Relaxed structures: amorphous Ta56Al34Hf10 oxide

A learned potential made each cell by melting and quenching, and DFT then relaxed it at 0 K.

A cell of the glass, with its volume free (Al11Hf3O70Ta19), relaxed in r2SCAN+rVV10:
103
Lattice="11.3023 0 0 0 11.3023 0 0 0 11.3023" pbc="T T T"
O 6.748 1.655 0.114
O 2.494 11.298 0.064
O 2.895 5.049 0.259
O 9.476 2.789 0.6
Ta 6.578 6.962 0.747
Ta 8.553 1.081 0.787
O 9.462 10.706 0.792
O 0.851 3.362 1.044
Al 1.777 8.722 1.018
O 4.854 6.475 1.095
Al 6.169 10.268 1.1
Ta 2.776 3.121 1.421
O 4.846 0.053 1.541
O 4.743 2.972 1.508
O 0.338 9.514 1.456
O 6.312 8.641 1.59
Al 3.298 6.03 1.744
O 1.845 7.103 1.679
Al 3.124 11.225 1.701
O 7.247 0.059 1.978
O 7.893 6.483 2.075
O 2.951 9.504 2.141
Ta 5.925 1.688 2.21
O 2.577 1.482 2.292
Ta 10.445 10.497 2.469
O 9.701 1.084 2.551
O 7.621 2.498 2.579
O 10.537 7.116 2.56
O 2.852 4.539 2.696
Al 0.836 6.903 3.11
O 9.414 9.292 3.434
O 3.551 6.719 3.506
Ta 8.917 7.349 3.453
Al 3.232 8.46 3.577
O 0.552 11.159 3.638
O 5.207 1.341 3.885
Ta 9.098 2.37 4.049
O 0.971 5.441 4.047
O 10.047 3.909 4.205
O 1.536 8.245 4.216
O 7.255 8.089 4.369
O 4.458 9.322 4.458
O 4.187 3.698 4.66
Ta 2.925 5.025 4.722
O 9.448 6.338 4.888
O 10.275 1.296 5.056
Al 4.123 2.011 5.081
O 2.457 1.448 5.181
Al 10.859 5.222 5.233
O 7.739 2.374 5.34
Ta 6.127 9.215 5.253
Ta 0.786 0.654 5.39
O 6.845 10.875 5.57
O 3.994 6.056 6.009
O 1.979 4.119 6.075
O 0.524 6.598 6.124
Ta 1.065 8.325 6.159
O 1.155 10.339 6.155
O 10.398 8.822 6.308
O 4.957 1.847 6.636
Hf 6.982 1.185 6.782
O 10.799 4.338 6.855
O 2.905 8.312 6.917
O 5.805 8.422 6.93
O 0.368 1.62 7.242
O 8.882 0.947 7.384
Al 1.13 3.276 7.388
Ta 4.444 6.992 7.532
Ta 10.039 8.773 8.102
O 5.934 6.04 8.209
O 0.809 8.392 8.227
O 8.218 8.996 8.195
Al 4.498 2.388 8.251
O 2.664 2.555 8.283
O 6.482 11.189 8.335
O 8.28 4.737 8.353
O 10.052 6.874 8.52
Ta 10.156 4.994 8.564
Ta 10.145 1.038 8.683
O 6.513 2.467 8.682
O 2.368 10.75 8.708
O 3.139 6.385 8.785
O 10.609 10.469 8.809
O 0.941 4.322 8.924
Ta 2.527 8.918 8.912
O 4.631 4.027 8.971
O 4.457 8.611 8.964
O 10.045 2.994 9.095
Hf 6.432 9.248 9.053
Ta 6.59 4.499 9.162
O 4.424 1.125 9.526
Hf 2.813 4.561 9.681
Ta 2.419 1.032 9.841
Al 6.21 0.871 9.866
O 8.898 0.895 10.142
O 0.532 1.583 10.085
O 6.902 7.817 10.405
O 10.439 5.06 10.521
O 2.2 8.586 10.674
O 6.278 10.48 10.668
O 2.861 2.707 10.819
O 6.776 5.121 10.847
Ta 10.933 3.292 10.931

A cell of the glass, with its volume free (Al11Hf4O67Ta17), relaxed in r2SCAN+rVV10:
99
Lattice="10.837 0 0 0 10.837 0 0 0 10.837" pbc="T T T"
O 3.208 1.827 0.065
Al 10.323 4.197 0.119
O 6.888 7.565 0.159
O 0.364 0.734 0.438
O 3.489 5.937 0.386
O 8.389 0.291 0.608
O 9.421 7.712 0.609
Ta 2.189 0.435 0.689
O 4.806 3.799 1.209
Al 0.254 7.191 1.333
Ta 5.342 8.411 1.295
O 10.187 5.554 1.426
O 5.923 1.589 1.533
Ta 8.088 6.532 1.553
O 10.631 3.198 1.651
O 7.594 4.74 1.753
O 6.153 9.913 1.804
Al 7.295 0.44 2.019
O 3.682 8.489 2.105
Ta 3.548 5.031 2.151
O 1.561 6.205 2.259
O 0.909 8.562 2.309
O 2.246 3.792 2.439
Al 0.646 4.661 2.448
O 6.214 7.038 2.429
O 2.667 0.402 2.477
Hf 6.346 3.351 2.522
O 8.136 2.053 2.563
Ta 9.859 2.412 3.242
O 8.799 6.949 3.181
O 5.069 4.671 3.42
O 0.163 1.029 3.508
Ta 2.244 7.98 3.52
O 7.92 10.405 3.548
O 3.526 6.393 3.581
O 10.653 4.143 3.933
Hf 2.037 0.722 4.369
O 6.183 2.577 4.489
Hf 5.473 6.441 4.473
O 2.526 9.613 4.675
O 7.376 5.167 4.882
Al 8.468 6.665 4.907
O 1.147 7.441 4.927
O 4.423 8.143 4.941
O 2.517 2.579 4.951
O 7.033 7.745 5.048
O 9.06 2.448 5.062
Ta 7.85 9.603 5.183
O 3.984 0.604 5.489
O 9.348 8.337 5.478
Al 0.038 4.544 5.635
Al 5.091 1.928 5.748
O 6.107 10.075 5.825
Hf 7.459 3.433 5.915
O 9.795 5.897 5.868
O 1.636 5.076 6.023
O 0.758 0.551 6.077
Al 10.737 7.436 6.121
Ta 4.243 9.557 6.083
O 8.819 0.061 6.267
O 5.018 5.841 6.276
O 0.368 3.035 6.517
O 4.434 3.376 6.551
Ta 2.436 3.456 6.631
Ta 9.949 1.48 6.862
O 6.465 1.707 6.86
O 8.985 3.192 7.344
Al 1.673 0.504 7.638
O 2.803 10.007 7.582
O 6.875 4.27 7.786
O 0.052 7.594 7.842
O 4.869 8.733 7.754
O 2.43 2.032 7.875
Ta 4.977 4.922 7.908
Al 6.778 0.605 8.221
O 2.994 4.909 8.209
O 0.08 0.838 8.421
O 7.109 9.747 8.467
O 8.38 1.278 8.686
O 8.227 7.404 8.768
O 5.562 6.402 8.875
O 2.767 7.494 8.916
Al 3.492 9.06 9.018
Ta 6.435 8.114 9.096
Ta 8.21 3.546 9.157
O 4.769 3.601 9.347
O 5.521 0.893 9.423
Ta 9.946 7.822 9.443
O 9.908 9.653 9.576
Ta 2.293 5.927 9.769
O 9.019 5.046 9.934
O 9.75 2.679 10.13
Ta 9.638 0.654 10.167
O 1.042 4.57 10.239
O 4.91 8.801 10.241
O 2.594 9.969 10.297
O 6.982 3.031 10.409
O 0.751 7.132 10.426
Ta 5.091 2.285 10.598

A cell of the glass, with its volume free (Al11Hf3O70Ta19), relaxed in r2SCAN+rVV10:
103
Lattice="10.9991 0 0 0 10.9991 0 0 0 10.9991" pbc="T T T"
Ta 9.639 4.211 0.039
O 9.487 9.569 0.381
O 0.726 4.201 0.48
Al 4.548 5.82 0.513
O 5.963 7.129 0.611
O 5.856 4.376 0.681
O 3.749 10.827 0.838
O 3.17 2.341 0.935
O 2.907 5.075 0.877
O 0.632 7.036 1.006
O 6.761 9.71 1.159
O 8.458 3.057 1.289
Ta 5.464 0.131 1.493
Al 2.103 3.602 1.455
O 9.751 5.23 1.712
O 8.438 7.567 1.692
Ta 8.843 9.617 2.139
Hf 6.772 3.807 2.328
O 4.52 6.253 2.329
O 6.012 1.69 2.393
Ta 10.157 6.922 2.368
O 8.88 0.429 2.529
O 10.912 2.588 2.55
Al 9.23 2.132 2.642
Hf 6.469 7.25 2.625
O 2.982 8.581 2.682
O 10.376 8.909 2.859
O 7.166 5.56 3.099
O 2.31 3.754 3.25
O 4.922 10.35 3.193
Ta 3.059 6.795 3.421
O 1.199 6.4 3.459
O 7.51 8.846 3.593
O 7.92 2.673 3.807
O 5.321 3.707 3.877
Al 0.728 3.036 3.991
Ta 3.383 9.737 4.131
O 9.739 6.603 4.156
O 5.18 7.81 4.273
O 1.786 10.737 4.268
Ta 6.319 1.812 4.597
O 4.349 1.575 4.685
Ta 3.639 3.36 4.759
O 6.913 0.133 5.016
O 0.194 4.413 5.031
O 3.615 5.736 4.962
Al 0.208 6.185 4.958
O 2.748 8.062 5.046
O 10.59 1.947 5.101
O 1.933 2.321 5.167
Hf 6.549 9.193 5.29
Ta 1.006 0.645 5.808
O 4.528 9.715 5.808
O 6.334 2.602 6.258
Ta 4.142 7.287 6.282
O 0.529 7.03 6.434
O 10.567 10.476 6.427
Ta 10.545 3.368 6.598
O 3.693 3.625 6.612
O 6.048 7.438 6.626
O 8.02 9.141 6.668
O 2.451 0.19 6.828
O 8.779 3.56 6.84
O 8.96 6.455 7.346
O 0.396 1.906 7.543
Al 7.193 3.467 7.455
O 3.787 6.031 7.534
Al 3.859 10.373 7.472
O 0.136 4.775 7.623
O 8.255 0.812 7.748
Al 7.257 6.596 7.674
O 3.377 8.579 7.665
Ta 9.212 10.146 7.695
O 5.425 0.174 7.773
O 6.593 4.999 7.987
Ta 10.663 6.653 8.067
Ta 3.691 4.264 8.465
O 10.084 8.566 8.706
Ta 6.681 0.767 8.939
O 6.807 2.761 9.063
O 1.454 7.207 9.075
O 3.952 2.45 9.15
O 2.122 4.601 9.241
O 7.285 7.404 9.2
O 3.29 10.558 9.209
O 10.319 10.973 9.219
Al 0.016 1.565 9.254
O 7.523 10.098 9.451
Ta 2.835 8.587 9.614
O 4.813 5.139 9.758
O 4.912 8.824 9.826
O 9.953 2.762 9.875
Al 6.482 4.407 9.921
O 10.573 5.745 9.912
Al 10.682 9.518 10.148
O 1.451 1.381 10.169
O 8.105 4.92 10.297
Ta 3.241 1.198 10.428
Ta 6.582 8.547 10.412
O 1.379 9.368 10.48
O 5.754 0.846 10.649
Ta 1.469 5.934 10.736
O 3.252 7.128 10.796

A cell of the glass, with its volume free (Al11Hf3O65Ta17), relaxed in r2SCAN+rVV10:
96
Lattice="10.507 0 0 0 10.507 0 0 0 10.507" pbc="T T T"
O 8.977 8.059 0.029
Al 7.545 9.149 0.04
O 2.61 4.144 0.061
Al 4.475 10.392 0.092
O 8.525 0.194 0.179
O 8.96 5.182 0.297
O 6.422 7.683 0.314
O 6.188 10.409 0.337
Ta 10.358 0.741 0.428
O 1.797 1.502 0.453
O 6.787 2.83 0.525
O 0.752 9.599 0.635
O 4.246 1.795 0.788
O 3.262 6.667 0.931
Ta 5.406 6.194 1.156
O 0.881 5.787 1.395
Ta 0.126 7.858 1.356
O 3.436 9.938 1.441
O 4.419 4.6 1.851
Al 8.641 5.406 2.014
Hf 5.689 2.899 2.116
Ta 2.393 4.9 2.071
O 6.841 5.434 2.088
Ta 2.769 1.276 2.232
O 10.128 1.435 2.198
Al 3.254 8.301 2.164
O 9.506 9.259 2.218
O 4.926 7.58 2.389
O 2.125 3.063 2.518
O 1.561 8.094 2.626
O 9.289 6.94 2.68
O 7.167 1.699 2.931
O 9.011 3.968 2.923
O 4.363 1.65 3.254
O 1.882 0.273 3.559
Ta 9.165 2.291 3.649
O 6.815 9.173 3.558
O 2.252 5.529 3.794
O 3.698 8.957 3.904
Al 5.352 8.281 3.965
Ta 9.006 8.809 3.957
Al 6.988 0.359 4.07
O 5.547 3.785 4.106
O 8.76 0.16 4.249
O 0.171 2.585 4.771
O 0.176 8.859 4.902
Ta 2.071 9.452 4.915
Al 5.876 5.223 5.039
O 5.188 6.856 4.966
O 8.048 2.422 5.243
O 5.863 0.609 5.34
Hf 4.847 2.255 5.27
Al 1.394 6.011 5.257
O 10.179 6.207 5.444
O 8.026 7.962 5.444
O 7.553 5.22 5.522
O 2.944 2.364 5.725
O 2.421 7.418 5.689
O 1.042 0.415 6.126
O 3.398 10.187 6.135
O 1.552 4.587 6.278
Ta 1.224 2.789 6.359
Ta 8.627 6.465 6.39
O 4.743 5.017 6.466
Al 3.955 6.737 6.463
O 8.812 0.45 6.846
O 6.086 2.973 6.781
Ta 8.006 2.189 7.14
O 4.736 8.217 7.233
O 9.768 3.007 7.425
Ta 10.364 10.062 7.355
O 9.661 8.285 7.559
O 6.602 6.328 7.682
O 1.727 9.067 7.947
Ta 3.44 9.577 7.919
Ta 5.804 4.46 8.063
O 3.264 6.357 8.119
O 1.873 2.44 8.221
O 9.122 5.99 8.228
O 7.618 3.906 8.445
O 7.118 1.342 8.573
O 7.146 8.855 8.768
O 0.061 0.388 8.949
O 4.538 3.35 8.91
Ta 5.81 7.632 8.859
O 0.697 4.808 9.02
O 3.743 0.624 9.066
Al 9.7 7.42 9.083
Ta 9.487 4.168 9.324
O 4.315 8.799 9.606
Ta 3.001 2.494 9.672
Hf 2.166 5.977 9.66
O 5.39 5.71 9.752
O 0.742 7.367 9.934
O 9.771 2.551 10.208
Al 7.171 1.317 10.29

A cell of the glass, with its volume free (Al11Hf3O70Ta19), relaxed in r2SCAN+rVV10:
103
Lattice="11.1385 0 0 0 11.1385 0 0 0 11.1385" pbc="T T T"
O 4.64 8.448 0.119
O 8.493 8.921 0.098
Ta 6.39 8.993 0.121
Ta 3.078 0.33 0.215
O 6.313 3.69 0.209
O 6.856 6.99 0.166
Al 3.884 6.912 0.264
O 11.02 7.323 0.265
O 8.52 2.148 0.353
Ta 9.157 7.109 0.385
O 10.893 11.094 0.519
Ta 6.319 1.824 0.553
O 4.492 1.667 0.77
O 6.448 10.849 0.846
Al 1.337 3.12 1.367
O 10.732 3.409 1.524
O 1.905 1.486 1.643
O 3.329 10.54 1.837
O 3.682 6.404 1.884
Ta 9.1 2.806 2.119
O 8.858 7.273 2.196
Al 10.585 10.974 2.183
O 7.221 1.536 2.348
O 6.637 8.854 2.288
O 8.043 4.348 2.46
O 8.992 10.288 2.503
O 2.063 4.009 2.681
Ta 7.215 10.696 2.691
Al 2.379 0.388 2.944
O 10.038 1.307 3.029
O 0.857 10.534 3.179
Ta 2.859 5.516 3.289
Al 7.649 7.834 3.36
O 1.363 6.63 3.517
O 4.625 4.788 3.86
O 6.993 6.422 4.126
O 9.723 5.836 4.224
O 3.061 1.162 4.311
O 9.003 3.038 4.266
Ta 8.11 4.941 4.325
O 6.275 10.917 4.304
Al 0.015 6.724 4.574
O 8.101 9.005 4.622
Al 0.59 10.009 4.828
O 10.958 8.43 4.937
Ta 9.913 1.467 5.116
O 0.628 1.627 5.091
O 6.562 3.874 5.264
O 2.853 5.411 5.376
O 10.173 10.671 5.406
Ta 4.751 4.461 5.68
O 8.024 1.033 5.848
Al 9.437 8.899 5.793
O 1.927 10.48 5.814
O 3.639 3.008 6.018
Ta 6.911 10.301 6.028
Ta 2.371 1.546 6.052
O 5.865 8.775 6.072
O 0.485 6.137 6.174
O 3.031 7.978 6.19
O 8.48 4.801 6.384
O 9.88 2.51 6.728
O 9.329 7.342 6.741
Hf 7.697 2.871 6.792
O 4.87 6.02 6.841
Ta 2.12 6.412 6.867
Al 4.734 7.795 6.921
O 8.451 9.686 7.112
O 1.39 2.59 7.349
O 6.068 0.034 7.447
O 3.509 0.582 7.386
O 5.794 2.685 7.445
Hf 2.624 9.722 7.571
Ta 9.06 5.91 7.882
Al 10.994 3.12 7.984
O 1.472 7.906 8.245
O 10.513 4.817 8.319
O 2.434 5.136 8.251
O 4.185 8.735 8.274
O 1.051 10.769 8.278
Ta 5.036 1.266 8.5
O 8.173 3.083 8.69
O 7.211 5.58 8.658
Hf 8.733 9.34 9.138
O 4.028 2.909 9.294
O 9.147 0.163 9.443
O 10.606 2.104 9.414
O 9.088 7.264 9.371
O 6.73 9.329 9.477
Al 8.809 1.886 9.749
O 10.729 9.32 9.651
Ta 0.119 0.232 9.811
Ta 3.214 4.461 9.819
O 4.244 0.073 9.873
O 6.533 1.362 9.86
Ta 1.132 8.149 10.147
O 1.732 1.164 10.307
Ta 6.864 5.281 10.46
O 4.712 5.569 10.45
O 2.39 6.714 10.514
O 2.062 9.639 10.682
O 2.007 3.903 11.066
O 8.664 5.252 11.062

A cell of the glass, with its volume free (Al11Hf3O65Ta17), relaxed in r2SCAN+rVV10:
96
Lattice="10.7303 0 0 0 10.7303 0 0 0 10.7303" pbc="T T T"
Al 0.861 4.424 0.039
Ta 4.145 2.761 0.113
O 10.648 0.629 0.314
O 5.051 8.894 0.312
O 5.328 4.18 0.796
O 7.386 10.242 0.947
Ta 9.176 6.835 1.23
Al 6.553 8.492 1.247
Al 7.19 4.111 1.264
O 1.359 9.216 1.259
Hf 9.031 0.933 1.495
O 5.888 6.79 1.477
O 3.139 5.806 1.711
O 7.461 2.435 1.805
O 0.849 4.6 1.77
O 8.467 5.281 1.767
O 3.712 2.409 1.864
Ta 4.884 5.535 2.302
O 0.043 7.196 2.427
O 8.049 7.915 2.406
O 9.548 9.984 2.614
O 9.923 2.101 2.885
Ta 1.481 5.95 2.874
O 5.99 9.091 3.043
O 6.408 4.292 3.055
Ta 1.31 9.184 3.069
O 1.117 0.293 3.315
O 2.474 7.609 3.361
O 3.229 9.866 3.35
O 7.524 0.654 3.547
Ta 7.919 9.494 3.523
Al 3.62 2.791 3.555
Ta 6.781 2.404 3.674
O 1.939 2.922 3.849
O 4.011 4.504 3.922
O 5.066 1.902 4.043
O 4.904 6.784 3.962
Ta 0.531 1.809 4.213
Ta 4.349 8.709 4.241
O 1.189 5.477 4.624
O 0.448 8.738 4.914
O 8.485 8.944 5.151
O 7.712 2.69 5.334
O 9.881 0.598 5.42
Ta 5.037 5.359 5.47
O 10.42 3.106 5.582
O 5.462 9.693 5.584
O 3.231 8.372 5.737
O 1.701 1.125 5.778
O 9.382 5.918 5.829
O 6.74 5.996 5.821
Al 9.934 9.644 5.973
O 5.352 3.655 6.086
Al 9.187 2.001 6.15
Al 1.585 8.154 6.179
Hf 0.346 4.859 6.353
Al 6.727 2.878 6.902
O 4.005 5.953 6.889
O 6.062 1.305 7.223
O 2.029 4.074 7.207
Ta 8.149 5.944 7.198
O 1.173 6.753 7.186
O 0.936 9.518 7.194
Ta 5.349 10.353 7.34
O 3.659 0.4 7.549
Ta 1.745 0.499 7.496
O 9.092 9.721 7.542
O 8.381 2.129 7.659
O 7.292 4.31 7.83
O 7.149 7.562 7.858
O 9.778 4.611 8.032
O 0.477 1.738 8.19
O 4.525 8.776 8.214
Ta 3.219 4.946 8.344
O 9.402 7.107 8.263
Ta 8.309 8.691 8.853
O 6.754 10.051 8.927
O 4.271 3.594 9.004
Hf 0.494 7.096 9.118
Ta 8.78 3.26 9.193
O 1.736 5.415 9.544
O 4.184 6.312 9.544
O 1.892 0.255 9.588
O 2.035 8.322 9.727
Ta 3.942 8.104 9.797
O 10.219 8.798 9.88
Al 0.856 1.752 9.971
O 8.217 1.56 10.207
Al 6.788 0.482 10.303
O 10.404 3.193 10.262
O 7.712 4.217 10.318
O 5.249 1.344 10.404
O 2.147 2.941 10.497
Al 0.833 9.843 10.466
O 10.387 6.03 10.645
O 7.93 7.74 10.688
